Relaxed crystal structures

CdAl2GeP4 (I-4), relaxed in r2SCAN:
{"group": "I-4", "cell": {"a": 5.545, "c": 11.148}, "sites": [["Al", "2a", 0, 0, 0], ["Ge", "2b", 0, 0, 0.5], ["Al", "2c", 0, 0.5, 0.25], ["Cd", "2d", 0, 0.5, 0.75], ["P", "8g", 0.2402, 0.2666, 0.1197]]}

K2MgGeTe4 (I-42m), relaxed in r2SCAN:
{"group": "I-42m", "cell": {"a": 8.662, "c": 7.178}, "sites": [["Mg", "2a", 0, 0, 0], ["Ge", "2b", 0, 0, 0.5], ["K", "4c", 0, 0.5, 0], ["Te", "8i", 0.167, 0.167, 0.273]]}

Mg5Sn3Ge2P10 (I-4), relaxed in r2SCAN:
{"group": "I-4", "cell": {"a": 13.057, "c": 11.176}, "sites": [["Mg", "2a", 0, 0, 0], ["Mg", "8g", 0.3991, 0.7982, 0.0059], ["Mg", "2d", 0, 0.5, 0.75], ["Mg", "8g", 0.4015, 0.3015, 0.7512], ["Sn", "2b", 0, 0, 0.5], ["Sn", "8g", 0.3999, 0.7968, 0.496], ["Sn", "2c", 0, 0.5, 0.25], ["Ge", "8g", 0.3986, 0.3007, 0.249], ["P", "8g", 0.1471, 0.0601, 0.6283], ["P", "8g", 0.5496, 0.8508, 0.6212], ["P", "8g", 0.9446, 0.6594, 0.632], ["P", "8g", 0.3484, 0.4606, 0.6343], ["P", "8g", 0.7438, 0.2577, 0.6328]]}

Mg2SnGeP4 (Pc), relaxed in r2SCAN:
{"group": "Pn", "cell": {"a": 6.623, "b": 6.937, "c": 8.209, "beta": 90.13}, "sites": [["Ge", "2a", 0, 0.825, 0.126], ["Sn", "2a", 0.5007, 0.6751, 0.873], ["Mg", "2a", 0.9968, 0.8438, 0.6241], ["Mg", "2a", 0.4999, 0.6668, 0.3791], ["P", "2a", 0.3528, 0.8179, 0.1257], ["P", "2a", 0.8824, 0.6809, 0.8888], ["P", "2a", 0.3823, 0.8583, 0.6257], ["P", "2a", 0.8841, 0.671, 0.3608]]}

Mg2SnGeP4 (I-4), relaxed in HSEsol:
{"group": "I-4", "cell": {"a": 5.797, "c": 10.964}, "sites": [["Mg", "2a", 0, 0, 0], ["Mg", "2c", 0, 0.5, 0.25], ["Sn", "2b", 0, 0, 0.5], ["Ge", "2d", 0, 0.5, 0.75], ["P", "8g", 0.2318, 0.2648, 0.6309]]}

Mg5Sn3Ge2P10 (Pna21), relaxed in r2SCAN:
{"group": "Pna2_1", "cell": {"a": 6.973, "b": 41.154, "c": 6.648}, "sites": [["Sn", "4a", 0.0761, 0.0263, 0.0019], ["Ge", "4a", 0.5739, 0.0749, -0.0009], ["Sn", "4a", 0.4243, 0.1256, 0.5], ["Ge", "4a", 0.9244, 0.175, 0.5004], ["Sn", "4a", 0.0768, 0.2244, 0.0017], ["Mg", "4a", 0.4148, 0.0242, 0.4978], ["Mg", "4a", 0.9033, 0.0769, 0.4966], ["Mg", "4a", 0.0813, 0.1242, 0.9986], ["Mg", "4a", 0.5943, 0.1735, 0.9997], ["Mg", "4a", 0.4152, 0.2247, 0.5012], ["P", "4a", 0.0706, 0.0255, 0.3801], ["P", "4a", 0.5676, 0.075, 0.3515], ["P", "4a", 0.4277, 0.1218, 0.8811], ["P", "4a", 0.9284, 0.1747, 0.8522], ["P", "4a", 0.0676, 0.2222, 0.3821], ["P", "4a", 0.4198, 0.0283, 0.8817], ["P", "4a", 0.8891, 0.075, 0.8805], ["P", "4a", 0.0797, 0.1285, 0.3823], ["P", "4a", 0.6084, 0.1751, 0.3832], ["P", "4a", 0.4175, 0.2244, 0.8836]]}
